Relaxed crystal structures

Ac3PbC (Pm-3m), relaxed in r2SCAN:
{"group": "Pm-3m", "cell": {"a": 5.477}, "sites": [["Ac", "3c", 0, 0.5, 0.5], ["Pb", "1a", 0, 0, 0], ["C", "1b", 0.5, 0.5, 0.5]]}
